Relaxed structures: R-3m KYS2(0001) on R-3m RbErS2(0001)

2 cells of KYS2(0001) on 2 of RbErS2(0001), with [11-20] along [11-20]; the film is strained by −0.7% and −0.7% in the plane and +0.6% along its normal. The learned potential PET-MAD placed the film on the substrate, for up to three pairs of terminations. DFT then relaxed up to 6 Å on each side of the interface, with the rest of the substrate held and the rest of the film rigid, and the same atoms of each slab alone.

The interface (6 Er, 6 K, 6 Rb, 24 S and 6 Y atoms), relaxed in r2SCAN+rVV10:
48
Lattice="-1.9996 3.4635 0 -5.9989 -3.4635 0 0 0 57.6" pbc="T T F"
Rb -4.022 -0.013 6.662
S -6 -1.152 8.745
S -2.006 -1.156 8.725
Er -4.021 -2.319 10.238
Er -1.99 1.16 10.204
S -3.99 0.008 11.724
S -0.015 -0.006 11.724
Rb -5.999 -1.154 14.042
Rb -2 -1.154 14.042
S -3.999 -2.309 16.385
S -2 1.155 16.385
Er -3.999 0 17.846
Er 0 0 17.846
S -5.999 -1.154 19.307
S -2 -1.154 19.307
Rb -3.999 -2.309 21.65
Rb -2 1.155 21.65
S -3.987 0.001 24.008
S -2.001 3.457 23.997
Er -5.995 -1.159 25.457
Er -3.991 2.307 25.474
S -6.007 1.142 26.914
S -1.977 1.16 26.943
K -7.99 -0.006 29.194
Rb -3.993 -0.008 29.192
S -6.007 -1.174 31.439
S -3.976 2.307 31.468
Y -5.993 1.142 32.941
Y -1.989 1.145 32.959
S -3.997 -0.015 34.441
S -7.983 -0.007 34.452
K -5.989 -1.166 36.603
K -3.989 2.298 36.603
S -5.989 1.142 38.762
S -1.99 1.142 38.762
Y -7.988 -0.011 40.26
Y -3.989 -0.011 40.26
S -5.988 -1.166 41.758
S -3.989 2.298 41.758
K -5.989 1.143 43.915
K -1.989 1.143 43.915
S -3.976 -0.003 46.051
S -2.007 3.443 46.054
Y -5.974 -1.158 47.532
Y -4.008 2.285 47.575
S -5.992 1.143 49.032
S -1.983 1.147 49.063
K -7.964 -0.001 50.91

The strained slab of R-3m KYS2(0001) alone (6 K, 12 S and 6 Y atoms), relaxed in r2SCAN+rVV10:
24
Lattice="-1.9996 3.4635 0 -5.9989 -3.4635 0 0 0 34.56" pbc="T T F"
K -2.004 3.436 6.655
S -5.986 -1.171 8.466
S -3.983 2.295 8.494
Y -2.003 1.128 9.993
Y -5.963 1.151 9.958
S -7.97 -0.007 11.469
S -3.996 -0.022 11.473
K -5.984 -1.17 13.625
K -3.984 2.294 13.625
S -5.984 1.138 15.784
S -1.985 1.138 15.784
Y -7.983 -0.015 17.282
Y -3.984 -0.015 17.282
S -5.983 -1.169 18.78
S -3.984 2.294 18.78
K -5.984 1.139 20.938
K -1.984 1.139 20.938
S -3.971 -0.007 23.073
S -2.002 3.439 23.076
Y -5.969 -1.162 24.554
Y -4.003 2.281 24.598
S -5.987 1.139 26.054
S -1.978 1.143 26.085
K -7.959 -0.005 27.932
